Relaxed surfaces of AcBaSiO3N (Pnma)

Miller indices refer to the conventional cell with roughly a = 7.7 Å, b = 5.6 Å, c = 9.9 Å. A slab's termination, or an adsorbate's site, needn't be the most stable one. Unless it was free, the lattice is the bulk crystal's, which may come from another functional.

A (001) slab (4 Ac, 4 Ba, 4 N, 12 O and 4 Si atoms), relaxed in RPBE:
28
Lattice="5.6675 0 0 0 7.7562 0 0 0 24.4156" pbc="T T F"
Ac 1.417 4.199 8.088
O 2.875 6.259 8.319
O 5.626 6.259 8.319
Ba 4.251 1.063 8.635
O 1.417 1.778 8.734
N 4.251 3.829 8.754
Si 4.251 5.543 8.906
Si 1.417 2.168 10.375
N 1.417 3.876 10.59
O 4.251 6.056 10.572
Ba 1.417 6.644 10.676
O 0.049 1.457 11.047
O 2.784 1.457 11.047
Ac 4.251 3.703 11.42
Ac 4.251 7.581 12.996
O 0.049 5.335 13.369
O 2.784 5.335 13.369
Ba 1.417 2.765 13.74
O 4.251 2.178 13.844
N 1.417 7.754 13.825
Si 1.417 6.046 14.041
Si 4.251 1.665 15.51
O 1.417 5.656 15.681
N 4.251 7.707 15.661
Ba 4.251 4.941 15.781
O 2.875 2.38 16.096
O 5.626 2.38 16.096
Ac 1.417 0.321 16.327

A (001) slab with H added as an adsorbate (4 Ac, 4 Ba, 1 H, 4 N, 12 O and 4 Si atoms, net moment 0.9 μB), relaxed in RPBE with the first 15 atoms held:
29
Lattice="5.6675 0 0 0 7.7562 0 0 0 24.4156" pbc="T T F"
Ac 1.417 4.199 6.838
O 2.875 6.259 7.069
O 5.626 6.259 7.069
Ba 4.251 1.063 7.385
O 1.417 1.778 7.484
N 4.251 3.829 7.504
Si 4.251 5.543 7.656
Si 1.417 2.168 9.125
N 1.417 3.876 9.34
O 4.251 6.056 9.322
Ba 1.417 6.644 9.426
O 0.049 1.457 9.797
O 2.784 1.457 9.797
Ac 4.251 3.703 10.17
Ac 4.251 7.581 11.746
O 0.049 5.45 12.217
O 2.777 5.456 12.217
Ba 1.41 2.86 12.475
O 4.244 2.201 12.559
N 1.406 0.13 12.664
Si 1.412 6.182 12.89
Si 4.243 1.89 14.216
N 4.234 0.155 14.455
O 1.412 5.841 14.538
O 2.875 2.564 14.819
O 5.611 2.558 14.823
Ba 4.245 5.029 14.826
Ac 1.412 0.485 15.219
H 4.242 7.723 15.487
